Relaxed structures from a DFT study of a Si vacancy near the interface of SiO2 on 4H-SiC(11-20)

They can include metastable forms and reference structures, such as a clean host or a free molecule. Learned potentials proposed many of the starting structures, and made any amorphous part.

A periodic cell (C80H4O57Si105), relaxed in r2SCAN:
246
Lattice="10.6618 0 0 0 10.0772 0 0.455 0.5969 26.1351" pbc="T T T"
C 4.571 7.11 0.349
Si 2.733 0.218 0.592
C 2.769 2.133 0.585
C 8.022 2.103 0.603
Si 4.526 5.204 0.639
Si 0.967 2.7 0.798
Si 6.266 2.755 0.839
C 0.86 4.594 0.752
C 6.27 4.624 0.818
Si 9.821 5.4 0.763
C 9.977 7.249 0.793
C 0.975 9.579 0.765
Si 1.081 7.733 0.883
Si 7.808 0.214 0.957
C 3.757 9.676 2.097
Si 5.601 0.245 2.214
Si 3.668 2.731 2.186
Si 8.977 2.768 2.17
C 3.649 4.629 2.189
C 8.972 4.654 2.246
Si 3.796 7.791 2.154
Si 0.069 0.226 2.255
C 0.082 2.109 2.285
C 5.423 2.122 2.331
Si 1.876 5.234 2.253
Si 7.21 5.35 2.303
C 2.022 7.112 2.296
C 7.288 7.158 2.294
Si 8.97 7.796 2.294
C 8.968 9.694 2.296
Si 2.833 0.218 3.715
C 2.781 2.113 3.732
C 4.616 7.158 3.716
Si 6.407 7.776 3.74
Si 8.122 0.237 3.834
C 8.111 2.135 3.755
Si 0.997 2.735 3.799
Si 6.336 2.759 3.825
C 1.004 4.621 3.795
C 6.329 4.635 3.811
Si 4.567 5.262 3.752
Si 9.889 5.269 3.785
C 9.951 7.164 3.796
Si 1.062 7.773 3.803
C 1.047 9.664 3.752
C 6.359 9.67 3.814
Si 0.151 0.216 5.316
Si 5.467 0.218 5.323
C 0.126 2.11 5.332
C 5.455 2.112 5.346
Si 3.682 2.735 5.292
Si 9.01 2.746 5.306
C 3.68 4.627 5.295
C 9.011 4.631 5.323
Si 1.908 5.255 5.322
Si 7.234 5.274 5.33
C 1.937 7.15 5.331
C 7.255 7.163 5.335
Si 3.709 7.775 5.276
Si 9.035 7.773 5.325
C 3.693 9.664 5.279
C 9.037 9.668 5.337
Si 2.804 0.212 6.832
C 2.796 2.108 6.834
Si 4.58 5.253 6.839
C 4.592 7.149 6.821
Si 8.136 0.217 6.865
C 8.127 2.112 6.852
Si 1.019 2.733 6.865
Si 6.349 2.736 6.872
C 1.024 4.621 6.862
C 6.354 4.623 6.867
Si 9.91 5.256 6.856
C 9.924 7.149 6.863
Si 1.038 7.77 6.86
Si 6.37 7.775 6.853
C 1.032 9.659 6.855
C 6.358 9.664 6.863
Si 5.469 0.21 8.395
Si 10.799 0.212 8.396
C 5.462 2.105 8.409
C 10.793 2.106 8.409
Si 3.686 2.727 8.377
Si 9.017 2.732 8.393
C 3.694 4.616 8.383
C 9.025 4.619 8.393
Si 1.919 5.248 8.397
Si 7.249 5.251 8.397
C 1.927 7.144 8.393
C 7.257 7.145 8.393
Si 3.703 7.765 8.364
Si 9.032 7.768 8.395
C 3.692 9.654 8.375
C 9.024 9.658 8.399
C 2.794 2.094 9.908
C 8.126 2.102 9.934
Si 6.35 2.724 9.948
C 1.036 4.613 9.942
C 6.366 4.612 9.939
Si 4.59 5.24 9.923
Si 9.923 5.245 9.924
C 4.598 7.134 9.895
C 9.931 7.139 9.928
Si 1.04 7.765 9.929
Si 6.374 7.764 9.921
C 1.022 9.657 9.937
C 6.353 9.653 9.935
Si 2.799 10.278 9.918
Si 8.131 10.283 9.931
Si 1.02 2.725 9.952
Si 3.676 2.711 11.44
C 7.288 7.135 11.449
Si 3.712 7.744 11.427
C 5.452 2.097 11.493
C 10.781 2.112 11.517
Si 9.011 2.723 11.469
C 3.704 4.593 11.464
C 9.042 4.611 11.461
Si 1.937 5.241 11.477
Si 7.264 5.239 11.468
C 1.937 7.135 11.458
Si 9.059 7.766 11.465
C 3.686 9.634 11.46
C 9.016 9.653 11.467
Si 5.451 10.282 11.468
Si 10.791 10.289 11.48
C 2.745 2.061 12.922
C 4.659 7.062 12.9
C 8.093 2.074 13.004
Si 6.34 2.713 13.047
C 6.387 4.596 13.026
Si 4.607 5.185 13.008
Si 9.959 5.258 12.976
C 9.962 7.141 13.011
Si 1.081 7.77 13.008
Si 6.393 7.765 12.957
C 1.008 9.646 13.017
C 6.314 9.655 13.002
Si 2.775 10.258 12.996
Si 8.092 10.254 12.998
Si 1.028 2.752 13.065
C 1.09 4.648 13.053
Si 3.578 2.613 14.447
Si 3.866 7.701 14.399
Si 8.984 2.755 14.45
C 9.046 4.633 14.488
Si 7.296 5.321 14.502
C 2.084 7.227 14.524
C 7.271 7.18 14.502
Si 9.03 7.725 14.536
C 3.731 9.542 14.491
C 8.995 9.582 14.48
Si 10.705 10.242 14.518
C 5.367 2.056 14.576
C 10.73 2.061 14.59
C 3.736 4.519 14.602
Si 2 5.348 14.602
Si 5.46 10.237 14.595
H 8.506 9.959 15.385
H 2.882 2.099 15.643
O 4.764 7.273 15.739
O 0.97 5.077 15.833
O 3.066 9.489 15.819
O 5.485 2.707 15.891
O 6.446 5.025 15.868
Si 10.024 5.333 15.925
O 9.706 6.943 15.865
Si 1.786 8.421 15.946
O 0.569 9.488 15.872
O 6.205 9.472 15.855
O 8.464 2.359 15.976
O 0.355 2.451 15.999
Si 5.002 4.296 15.998
Si 6.304 7.822 15.97
Si 9.702 2.818 16.948
O 9.619 4.437 17.234
O 1.644 7.581 17.31
O 6.964 7.445 17.414
O 4.39 4.592 17.454
O 9.714 2.051 18.338
Si 1.752 7.714 18.905
Si 7.182 8.033 18.916
Si 4.537 4.196 19
O 8.645 8.736 19.031
O 3.335 7.961 19.148
O 5.899 9.007 19.122
O 3.855 2.785 19.292
O 6.081 4.112 19.427
O 0.674 8.834 19.373
O 3.736 10.38 19.532
O 1.422 6.364 19.75
Si 4.424 8.966 19.773
Si 9.349 2.038 19.904
O 3.811 5.288 19.92
Si 9.883 9.118 20.025
O 7.143 6.959 20.127
Si 3.272 1.64 20.237
O 7.797 2.335 20.164
O 1.675 1.828 20.308
O 9.723 0.58 20.442
Si 6.862 3.517 20.709
Si 2.469 5.619 20.746
O 10.175 3.135 20.753
Si 0.996 2.885 21.325
O 1.786 4.293 21.347
O 4.593 8.594 21.332
O 7.648 4.745 21.384
O 9.818 8.342 21.44
Si 7.134 6.254 21.585
O 3.728 1.627 21.787
O 5.91 2.932 21.854
O 2.967 6.567 21.964
O 5.634 6.35 22.219
Si 4.348 7.339 22.313
O 8.154 6.882 22.679
Si 4.941 2.031 22.756
O 0.997 2.256 22.824
Si 8.979 8.262 22.806
O 7.896 9.46 22.982
O 5.675 0.693 23.285
O 4.211 7.96 23.788
O 4.409 2.87 24.014
Si 7.055 10.359 24.004
O 9.847 3.508 24.051
O 9.954 8.341 24.088
O 7.782 1.721 24.245
Si 0.754 3.083 24.193
O 2.102 4.028 24.33
O 7.499 4.376 24.48
Si 8.491 3.076 24.852
Si 3.536 3.675 25.097
O 7.068 7.264 25.133
Si 3.756 8.436 25.241
O 6.327 9.335 25.262
O 3.727 10.07 25.39
O 4.261 5.095 25.461
Si 7.646 5.666 25.477
O 9.25 5.781 25.622
O 2.312 7.83 25.636
Si 10.052 9.016 25.559
O 0.65 10.086 25.626
O 0.7 2.493 25.692
C 6.238 8.111 25.704
H 5.944 2.805 25.842
O 8.679 9.925 25.771
H 1.84 5.567 26.007

A periodic cell (C80H4O57Si105, charge +1, net moment 1 μB), relaxed in r2SCAN:
246
Lattice="10.6618 0 0 0 10.0772 0 0.455 0.5969 26.1351" pbc="T T T"
C 4.592 7.118 0.339
Si 2.733 0.225 0.585
C 2.772 2.137 0.581
C 8.023 2.099 0.598
Si 4.527 5.209 0.633
Si 0.971 2.699 0.787
Si 6.27 2.754 0.832
C 0.866 4.594 0.75
C 6.282 4.637 0.811
Si 9.83 5.391 0.757
C 9.984 7.246 0.783
C 0.976 9.579 0.76
Si 7.818 0.219 0.947
Si 1.091 7.736 0.874
C 3.753 9.681 2.096
Si 5.59 0.251 2.214
Si 3.667 2.731 2.182
Si 8.985 2.752 2.169
C 3.656 4.633 2.185
C 8.984 4.642 2.246
Si 3.785 7.802 2.156
Si 0.08 0.232 2.253
C 0.088 2.109 2.28
C 5.427 2.124 2.326
Si 1.879 5.232 2.251
Si 7.216 5.264 2.312
C 2.022 7.111 2.292
Si 9.046 7.826 2.288
C 8.971 9.701 2.297
C 7.356 7.106 2.417
Si 2.831 0.221 3.72
C 2.783 2.115 3.73
C 4.61 7.158 3.713
Si 8.126 0.236 3.843
C 8.113 2.13 3.753
Si 0.999 2.733 3.801
Si 6.335 2.744 3.831
C 1.009 4.619 3.793
C 6.327 4.624 3.818
Si 4.562 5.256 3.755
Si 9.896 5.254 3.793
C 9.946 7.156 3.799
Si 1.07 7.775 3.803
Si 6.367 7.801 3.807
C 1.046 9.663 3.75
C 6.355 9.675 3.814
Si 0.153 0.216 5.322
Si 5.46 0.221 5.336
C 0.127 2.108 5.33
C 5.453 2.111 5.347
Si 3.679 2.734 5.298
Si 9.013 2.74 5.314
C 3.681 4.626 5.295
C 9.013 4.627 5.324
Si 1.907 5.251 5.328
Si 7.237 5.258 5.343
C 1.93 7.147 5.329
C 7.261 7.153 5.334
Si 3.699 7.777 5.287
Si 9.04 7.776 5.338
C 3.689 9.664 5.279
C 9.036 9.666 5.339
Si 2.802 0.213 6.841
C 2.795 2.108 6.834
Si 4.579 5.25 6.847
C 4.588 7.147 6.819
Si 8.136 0.215 6.874
C 8.126 2.11 6.852
Si 1.019 2.731 6.872
Si 6.349 2.732 6.881
C 1.024 4.62 6.862
C 6.353 4.62 6.869
Si 9.911 5.252 6.866
C 9.923 7.146 6.863
Si 1.036 7.77 6.868
Si 6.363 7.776 6.866
C 1.03 9.658 6.855
C 6.357 9.661 6.863
Si 5.466 0.21 8.404
Si 10.798 0.211 8.404
C 5.462 2.104 8.41
C 10.793 2.105 8.41
Si 3.685 2.725 8.384
Si 9.017 2.73 8.401
C 3.693 4.615 8.384
C 9.025 4.617 8.394
Si 1.919 5.247 8.404
Si 7.249 5.248 8.406
C 1.926 7.142 8.392
C 7.256 7.142 8.39
Si 3.7 7.765 8.372
Si 9.032 7.768 8.403
C 3.691 9.653 8.376
C 9.022 9.656 8.4
C 2.793 2.094 9.909
C 8.126 2.101 9.935
C 1.035 4.612 9.943
C 6.365 4.611 9.94
Si 4.59 5.239 9.929
Si 9.922 5.244 9.931
C 4.597 7.133 9.895
C 9.93 7.139 9.928
Si 1.039 7.765 9.935
Si 6.372 7.764 9.927
C 1.021 9.656 9.938
C 6.353 9.653 9.936
Si 2.798 10.278 9.925
Si 8.13 10.283 9.939
Si 1.02 2.725 9.96
Si 6.35 2.723 9.955
Si 3.676 2.711 11.445
C 7.287 7.135 11.448
Si 3.711 7.744 11.432
C 5.452 2.097 11.494
C 10.781 2.112 11.518
Si 9.011 2.723 11.476
C 3.703 4.593 11.464
C 9.042 4.611 11.463
Si 1.937 5.241 11.483
Si 7.264 5.238 11.474
C 1.936 7.135 11.458
Si 9.058 7.766 11.471
C 3.685 9.634 11.461
C 9.015 9.653 11.469
Si 5.449 10.283 11.475
Si 10.79 10.29 11.486
C 2.745 2.062 12.924
C 4.658 7.063 12.9
C 8.093 2.075 13.006
C 6.386 4.596 13.027
Si 4.606 5.186 13.012
Si 9.959 5.258 12.981
C 9.961 7.141 13.012
Si 1.08 7.771 13.012
Si 6.392 7.766 12.96
C 1.006 9.647 13.018
C 6.313 9.656 13.004
Si 2.773 10.259 13.001
Si 8.091 10.255 13.004
Si 6.339 2.713 13.053
Si 1.028 2.752 13.071
C 1.089 4.648 13.054
Si 3.865 7.702 14.401
Si 3.576 2.615 14.451
Si 8.984 2.755 14.454
C 9.046 4.634 14.49
Si 7.297 5.322 14.504
C 2.083 7.228 14.524
C 7.271 7.181 14.502
Si 9.029 7.726 14.54
C 3.73 9.543 14.493
C 8.994 9.583 14.483
Si 10.704 10.243 14.523
C 5.366 2.058 14.58
C 10.73 2.061 14.594
C 3.734 4.521 14.601
Si 2 5.349 14.606
Si 5.459 10.239 14.601
H 8.504 9.96 15.388
H 2.877 2.1 15.644
O 4.763 7.271 15.737
O 0.969 5.076 15.834
O 3.066 9.489 15.82
O 5.479 2.71 15.895
O 6.446 5.026 15.869
Si 10.024 5.332 15.93
O 9.706 6.943 15.867
Si 1.785 8.421 15.948
O 0.568 9.487 15.875
O 6.205 9.471 15.857
O 8.46 2.359 15.977
O 0.352 2.45 16.003
Si 5 4.302 15.998
Si 6.302 7.822 15.971
Si 9.698 2.818 16.952
O 9.616 4.437 17.237
O 1.647 7.578 17.309
O 4.385 4.611 17.45
O 6.961 7.444 17.415
O 9.704 2.049 18.341
Si 1.755 7.717 18.902
Si 7.183 8.041 18.911
Si 4.532 4.202 18.991
O 8.648 8.74 19.021
O 3.339 7.96 19.147
O 5.901 9.016 19.121
O 3.85 2.787 19.265
O 6.078 4.117 19.417
O 0.681 8.842 19.367
O 3.73 10.381 19.537
O 1.421 6.371 19.753
Si 4.425 8.97 19.767
Si 9.339 2.033 19.906
O 3.808 5.282 19.928
Si 9.887 9.12 20.012
O 7.145 6.974 20.13
Si 3.259 1.651 20.213
O 7.786 2.328 20.172
O 1.662 1.839 20.288
O 9.717 0.577 20.448
Si 6.861 3.526 20.696
Si 2.463 5.62 20.745
O 10.16 3.132 20.761
Si 0.987 2.89 21.312
O 4.595 8.595 21.33
O 1.773 4.299 21.351
O 7.653 4.75 21.374
O 9.823 8.332 21.425
Si 7.136 6.257 21.577
O 3.706 1.665 21.769
O 5.906 2.961 21.855
O 2.967 6.563 21.97
O 5.64 6.35 22.224
Si 4.349 7.335 22.3
Si 4.925 2.053 22.728
O 8.153 6.879 22.685
O 0.999 2.256 22.816
Si 8.983 8.257 22.783
O 7.902 9.462 22.957
O 5.657 0.701 23.238
O 4.219 7.958 23.784
Si 7.033 10.365 23.941
O 4.413 2.864 24.018
O 9.846 3.501 24.05
O 9.951 8.342 24.077
Si 0.757 3.08 24.18
O 7.775 1.704 24.251
O 2.101 4.032 24.333
O 7.497 4.367 24.479
Si 8.491 3.063 24.837
Si 3.538 3.678 25.086
O 7.087 7.273 25.131
Si 3.758 8.448 25.223
O 6.323 9.336 25.215
O 3.731 10.078 25.387
O 4.271 5.095 25.46
Si 7.658 5.664 25.455
Si 10.058 9.016 25.54
O 9.258 5.782 25.618
O 2.324 7.829 25.635
O 0.653 10.085 25.62
O 0.702 2.493 25.686
C 6.226 8.116 25.653
H 5.941 2.83 25.831
O 8.679 9.894 25.798
H 1.841 5.567 26.003

A periodic cell (C80H4O57Si105, charge +2), relaxed in r2SCAN:
246
Lattice="10.6618 0 0 0 10.0772 0 0.455 0.5969 26.1351" pbc="T T T"
Si 8.14 0.3 0.454
C 8.116 2.171 0.48
Si 2.869 0.19 0.596
C 2.833 2.109 0.553
Si 1.009 2.646 0.726
Si 6.324 2.66 0.729
C 0.921 4.548 0.743
Si 4.573 5.138 0.727
Si 9.921 5.388 0.731
C 4.776 7.103 0.746
C 10.115 7.251 0.671
C 1.162 9.522 0.691
C 6.308 4.513 0.811
C 6.249 7.14 0.811
Si 1.257 7.687 0.859
C 7.105 7.149 2.031
Si 0.078 0.183 2.115
Si 9.01 2.756 2.098
Si 9.008 7.795 2.092
C 8.884 9.68 2.088
C 0.099 2.069 2.215
Si 3.652 2.7 2.167
C 3.664 4.578 2.236
C 9.011 4.659 2.22
C 3.681 9.623 2.198
C 5.44 2.063 2.267
Si 1.884 5.183 2.269
Si 7.223 5.174 2.274
Si 3.752 7.714 2.288
C 2.008 7.048 2.361
Si 5.283 0.29 2.508
Si 8.12 0.224 3.705
C 2.766 2.08 3.717
C 8.121 2.115 3.681
C 9.848 7.146 3.692
Si 6.328 7.729 3.738
C 0.969 9.624 3.691
C 6.353 9.618 3.738
Si 2.732 0.194 3.764
Si 0.976 2.698 3.77
Si 6.356 2.719 3.798
C 0.987 4.583 3.786
C 6.329 4.605 3.795
Si 4.548 5.214 3.796
Si 9.88 5.241 3.775
C 4.587 7.11 3.803
Si 0.999 7.734 3.783
C 8.988 9.646 5.245
Si 0.104 0.188 5.283
Si 5.422 0.196 5.339
C 0.109 2.076 5.297
C 5.443 2.083 5.301
Si 3.655 2.705 5.293
Si 9.002 2.714 5.28
C 3.659 4.59 5.306
C 9 4.602 5.298
Si 1.879 5.22 5.327
Si 7.231 5.23 5.333
C 1.876 7.119 5.316
C 7.234 7.122 5.255
Si 3.655 7.739 5.324
Si 9.002 7.757 5.274
C 3.649 9.634 5.281
Si 2.764 0.186 6.847
Si 8.113 0.192 6.821
C 2.774 2.078 6.82
C 8.108 2.085 6.811
C 6.333 4.596 6.846
Si 9.889 5.228 6.85
C 4.556 7.117 6.831
C 9.883 7.125 6.812
Si 6.333 7.737 6.828
C 0.991 9.632 6.818
C 6.334 9.626 6.823
Si 0.995 2.703 6.855
Si 6.334 2.708 6.861
C 1 4.591 6.851
Si 4.554 5.221 6.859
Si 0.997 7.743 6.859
C 5.442 2.077 8.381
C 10.771 2.079 8.386
Si 3.662 2.7 8.379
Si 8.997 2.705 8.38
C 3.67 4.587 8.382
C 9.002 4.593 8.372
Si 1.893 5.221 8.401
Si 7.228 5.222 8.395
C 1.894 7.117 8.379
C 7.227 7.116 8.353
Si 3.67 7.737 8.383
Si 9.002 7.743 8.372
C 3.663 9.627 8.366
C 8.992 9.632 8.352
Si 5.438 10.261 8.388
Si 10.769 10.263 8.382
C 2.772 2.068 9.896
C 8.105 2.076 9.909
Si 0.998 2.7 9.947
Si 6.33 2.698 9.941
C 1.012 4.588 9.932
C 6.343 4.587 9.924
Si 4.566 5.214 9.933
Si 9.899 5.22 9.92
C 4.571 7.108 9.893
C 9.9 7.116 9.899
Si 1.011 7.74 9.929
Si 6.345 7.737 9.911
C 0.994 9.631 9.914
C 6.329 9.626 9.908
Si 2.772 10.253 9.923
Si 8.106 10.258 9.912
Si 3.656 2.687 11.44
C 9.019 4.587 11.447
C 7.261 7.111 11.43
Si 3.686 7.72 11.436
C 8.991 9.629 11.441
C 5.433 2.073 11.475
C 10.761 2.087 11.497
Si 8.991 2.699 11.462
C 3.681 4.569 11.462
Si 1.914 5.218 11.481
Si 7.241 5.214 11.467
C 1.91 7.111 11.451
Si 9.032 7.742 11.455
C 3.662 9.61 11.452
Si 5.426 10.258 11.462
Si 10.767 10.265 11.473
C 2.728 2.04 12.914
C 4.631 7.04 12.902
C 8.073 2.052 12.989
Si 6.32 2.691 13.043
C 1.069 4.627 13.048
C 6.365 4.574 13.017
Si 4.583 5.162 13.02
Si 9.937 5.235 12.973
C 9.937 7.118 12.995
Si 1.058 7.747 13.016
Si 6.367 7.742 12.956
C 0.985 9.623 13.003
C 6.291 9.632 12.987
Si 2.752 10.237 12.999
Si 8.069 10.232 12.987
Si 1.01 2.73 13.054
Si 8.968 2.73 14.442
Si 3.843 7.681 14.411
Si 3.558 2.592 14.45
C 9.026 4.611 14.479
Si 7.276 5.299 14.5
C 2.059 7.21 14.539
C 7.248 7.158 14.496
Si 9.006 7.705 14.529
C 3.708 9.523 14.492
C 8.975 9.56 14.463
Si 10.685 10.219 14.512
C 5.349 2.036 14.57
C 10.716 2.039 14.565
C 3.715 4.497 14.612
Si 1.981 5.329 14.611
Si 5.439 10.217 14.594
H 8.482 9.94 15.367
H 2.86 2.064 15.637
O 4.748 7.252 15.742
O 0.948 5.065 15.836
O 3.051 9.473 15.82
O 6.192 9.451 15.845
O 5.468 2.682 15.885
O 6.429 5.001 15.864
Si 10.002 5.315 15.923
O 9.687 6.926 15.852
O 0.549 9.469 15.865
O 8.467 2.325 15.969
O 0.358 2.447 15.956
Si 4.988 4.271 16.018
Si 6.287 7.803 15.979
Si 1.769 8.408 15.978
Si 9.716 2.796 16.926
O 9.598 4.411 17.223
O 6.949 7.437 17.426
O 1.646 7.617 17.376
O 4.403 4.57 17.484
O 9.804 2.023 18.309
Si 7.193 8.053 18.917
Si 1.717 7.791 18.977
O 8.612 8.848 18.959
Si 4.579 4.303 19.058
O 5.881 8.965 19.165
O 3.285 8.058 19.264
O 0.619 8.906 19.404
O 4.032 2.86 19.453
O 6.125 4.354 19.5
O 3.839 10.449 19.621
Si 9.392 2.109 19.86
O 3.771 5.394 19.909
O 1.396 6.476 19.888
Si 4.437 8.999 19.866
O 7.849 2.493 20.033
Si 9.811 9.208 20.002
O 7.275 7.025 20.171
Si 3.386 1.704 20.33
O 1.79 1.911 20.336
O 9.687 0.661 20.471
O 10.244 3.203 20.691
Si 6.947 3.638 20.69
Si 2.488 5.72 20.824
Si 1.047 2.965 21.299
O 1.823 4.375 21.418
O 7.773 4.807 21.439
O 9.619 8.416 21.399
O 4.636 8.638 21.439
Si 7.201 6.301 21.612
O 6.025 2.959 21.819
O 3.824 1.644 21.896
O 3.038 6.615 22.08
O 5.667 6.298 22.153
Si 4.455 7.346 22.386
Si 5.073 2.115 22.778
O 1.009 2.306 22.797
O 8.063 6.99 22.826
Si 8.959 8.338 22.846
O 7.976 9.534 23.328
O 5.836 0.869 23.479
O 8.125 2.033 23.928
O 4.565 7.877 23.929
O 10.174 8.242 23.931
O 4.554 3.035 23.997
Si 7.28 0.655 24.146
Si 0.856 3.159 24.14
O 10.054 3.848 24.056
O 2.202 4.071 24.345
O 7.557 4.57 24.419
Si 8.656 3.346 24.699
Si 3.626 3.724 25.083
Si 10.47 8.988 25.313
Si 4.16 8.358 25.388
O 1.225 9.843 25.405
O 4.295 5.155 25.529
Si 7.727 5.752 25.525
O 9.508 10.263 25.473
O 0.765 2.443 25.601
O 9.33 5.747 25.645
O 4.091 9.993 25.556
H 5.983 2.806 25.725
O 7.302 7.408 25.783
O 2.711 7.723 25.797
O 7.145 10.531 25.836
H 1.909 5.546 26.013

A periodic cell (C80H4O57Si105, charge +2), relaxed in r2SCAN:
246
Lattice="10.6618 0 0 0 10.0772 0 0.455 0.5969 26.1351" pbc="T T T"
C 4.591 7.121 0.345
Si 2.734 0.226 0.581
C 2.773 2.137 0.58
C 8.021 2.096 0.598
Si 4.528 5.212 0.633
C 0.868 4.594 0.749
Si 0.972 2.699 0.783
Si 6.271 2.758 0.833
C 6.287 4.643 0.816
Si 9.834 5.391 0.753
C 9.984 7.247 0.785
C 0.978 9.58 0.759
Si 7.834 0.219 0.943
Si 1.092 7.736 0.872
Si 3.786 7.801 2.147
C 3.752 9.681 2.097
Si 0.083 0.235 2.25
Si 5.58 0.251 2.222
Si 3.664 2.732 2.178
Si 8.985 2.75 2.167
C 3.656 4.633 2.186
C 8.988 4.641 2.246
Si 1.879 5.232 2.248
C 0.088 2.111 2.279
C 5.425 2.122 2.325
Si 7.223 5.269 2.319
C 2.023 7.112 2.292
Si 9.041 7.832 2.281
C 8.974 9.703 2.302
C 7.364 7.107 2.441
Si 2.83 0.223 3.717
C 2.782 2.116 3.73
C 4.606 7.158 3.713
C 1.046 9.664 3.75
Si 8.126 0.239 3.842
C 8.112 2.13 3.754
Si 0.998 2.733 3.797
Si 6.334 2.742 3.828
C 1.009 4.62 3.793
C 6.324 4.623 3.822
Si 4.558 5.256 3.753
Si 9.897 5.25 3.792
C 9.947 7.153 3.805
Si 1.074 7.779 3.794
Si 6.357 7.81 3.795
C 6.355 9.679 3.819
Si 0.152 0.218 5.32
Si 5.456 0.226 5.336
C 0.126 2.109 5.33
C 5.45 2.114 5.348
Si 3.676 2.736 5.295
Si 9.011 2.739 5.311
C 3.678 4.628 5.295
C 9.011 4.626 5.325
Si 1.904 5.252 5.326
Si 7.237 5.255 5.34
C 1.926 7.147 5.328
C 7.263 7.149 5.333
Si 3.696 7.78 5.281
Si 9.039 7.78 5.334
C 3.687 9.666 5.279
C 9.034 9.667 5.34
Si 2.799 0.215 6.838
C 2.792 2.11 6.833
Si 4.574 5.252 6.844
C 4.583 7.148 6.819
Si 8.135 0.217 6.874
C 8.124 2.111 6.853
Si 1.016 2.732 6.868
Si 6.347 2.734 6.877
C 1.022 4.62 6.862
C 6.35 4.622 6.871
Si 9.91 5.251 6.863
C 9.921 7.146 6.864
Si 1.034 7.773 6.864
Si 6.351 7.783 6.863
C 1.028 9.66 6.855
C 6.354 9.663 6.864
Si 5.462 0.212 8.404
Si 10.796 0.213 8.402
C 5.458 2.105 8.41
C 10.789 2.107 8.41
Si 3.681 2.728 8.379
Si 9.015 2.731 8.398
C 3.691 4.617 8.384
C 9.022 4.619 8.395
Si 1.915 5.248 8.401
Si 7.248 5.25 8.401
C 1.923 7.144 8.392
C 7.254 7.143 8.384
Si 3.695 7.768 8.37
Si 9.03 7.772 8.4
C 3.688 9.656 8.376
C 9.02 9.658 8.401
C 2.789 2.095 9.908
C 8.123 2.102 9.937
Si 6.349 2.726 9.948
C 1.033 4.614 9.943
C 6.362 4.612 9.941
Si 4.586 5.242 9.925
Si 9.921 5.246 9.929
C 4.594 7.135 9.894
C 9.928 7.14 9.927
Si 1.037 7.767 9.933
Si 6.366 7.767 9.924
C 1.019 9.658 9.938
C 6.352 9.653 9.936
Si 2.795 10.28 9.924
Si 8.129 10.284 9.939
Si 1.015 2.728 9.954
Si 3.671 2.715 11.437
C 7.287 7.134 11.444
Si 3.708 7.746 11.431
C 5.446 2.096 11.492
C 10.779 2.114 11.52
Si 9.007 2.727 11.473
C 3.702 4.596 11.464
C 9.041 4.612 11.465
Si 1.934 5.245 11.479
Si 7.266 5.24 11.469
C 1.935 7.137 11.457
Si 9.059 7.768 11.471
C 3.684 9.636 11.462
C 9.014 9.655 11.469
Si 5.448 10.281 11.474
Si 10.79 10.291 11.486
C 2.745 2.063 12.923
C 4.658 7.067 12.902
C 8.087 2.073 13.014
Si 6.336 2.718 13.032
C 6.385 4.594 13.028
Si 4.607 5.189 13.009
Si 9.959 5.262 12.983
C 9.962 7.144 13.013
Si 1.081 7.774 13.012
Si 6.395 7.763 12.961
C 1.007 9.65 13.019
C 6.316 9.654 13.003
Si 2.774 10.261 12.999
Si 8.096 10.253 13.007
Si 1.022 2.759 13.069
C 1.091 4.652 13.055
Si 3.561 2.629 14.447
Si 3.873 7.698 14.409
Si 8.983 2.76 14.461
C 9.05 4.636 14.492
Si 7.303 5.32 14.505
C 2.088 7.238 14.525
C 7.272 7.179 14.504
Si 9.033 7.726 14.545
C 3.728 9.554 14.502
C 8.996 9.584 14.486
Si 10.708 10.244 14.525
C 5.365 2.05 14.603
C 10.732 2.063 14.595
C 3.737 4.523 14.601
Si 1.999 5.355 14.606
Si 5.48 10.226 14.605
H 8.511 9.963 15.394
H 2.882 2.106 15.649
O 4.767 7.268 15.742
O 0.974 5.083 15.835
O 3.072 9.5 15.814
O 5.505 2.708 15.872
O 6.45 5.012 15.867
Si 10.027 5.335 15.937
O 9.71 6.946 15.867
O 0.574 9.496 15.877
O 6.212 9.463 15.863
O 8.466 2.359 15.98
O 0.354 2.456 15.994
Si 4.997 4.312 16.001
Si 6.31 7.813 15.984
Si 1.787 8.427 15.959
Si 9.704 2.817 16.96
O 9.621 4.436 17.238
O 1.655 7.581 17.311
O 4.38 4.59 17.449
O 6.968 7.43 17.419
O 9.722 2.042 18.341
Si 1.755 7.717 18.912
Si 7.186 8.033 18.92
Si 4.526 4.195 19.001
O 8.649 8.733 19.018
O 3.339 7.959 19.149
O 5.9 9.005 19.113
O 3.843 2.78 19.264
O 6.073 4.116 19.417
O 0.678 8.842 19.364
O 3.737 10.377 19.544
O 1.417 6.37 19.756
Si 4.428 8.964 19.773
Si 9.341 2.028 19.906
O 3.799 5.282 19.922
Si 9.885 9.115 20.013
O 7.787 2.329 20.148
O 7.146 6.968 20.137
Si 3.256 1.645 20.218
O 1.659 1.831 20.289
O 9.71 0.571 20.449
Si 6.863 3.521 20.691
Si 2.458 5.617 20.749
O 10.158 3.126 20.763
Si 0.986 2.884 21.314
O 4.604 8.585 21.333
O 1.773 4.293 21.351
O 7.656 4.742 21.374
O 9.82 8.323 21.424
Si 7.137 6.247 21.583
O 3.701 1.669 21.774
O 5.914 2.946 21.849
O 2.967 6.558 21.972
O 5.639 6.336 22.227
Si 4.353 7.325 22.302
Si 4.926 2.051 22.726
O 8.151 6.872 22.692
O 0.997 2.251 22.818
Si 8.983 8.25 22.783
O 7.903 9.457 22.961
O 5.651 0.695 23.238
O 4.225 7.949 23.787
Si 7.03 10.363 23.936
O 4.422 2.867 24.017
O 9.844 3.502 24.052
O 9.953 8.336 24.076
Si 0.756 3.078 24.179
O 7.769 1.702 24.255
O 2.102 4.029 24.335
O 7.493 4.369 24.484
Si 8.487 3.063 24.83
Si 3.541 3.679 25.081
O 7.085 7.276 25.133
Si 3.757 8.445 25.22
O 6.328 9.341 25.226
O 3.733 10.075 25.387
O 4.275 5.095 25.463
Si 7.66 5.669 25.453
Si 10.064 9.014 25.533
O 9.26 5.783 25.618
O 2.324 7.826 25.636
O 0.661 10.082 25.618
O 0.699 2.492 25.687
C 6.229 8.121 25.658
H 5.938 2.844 25.832
O 8.689 9.897 25.798
H 1.844 5.566 26.001
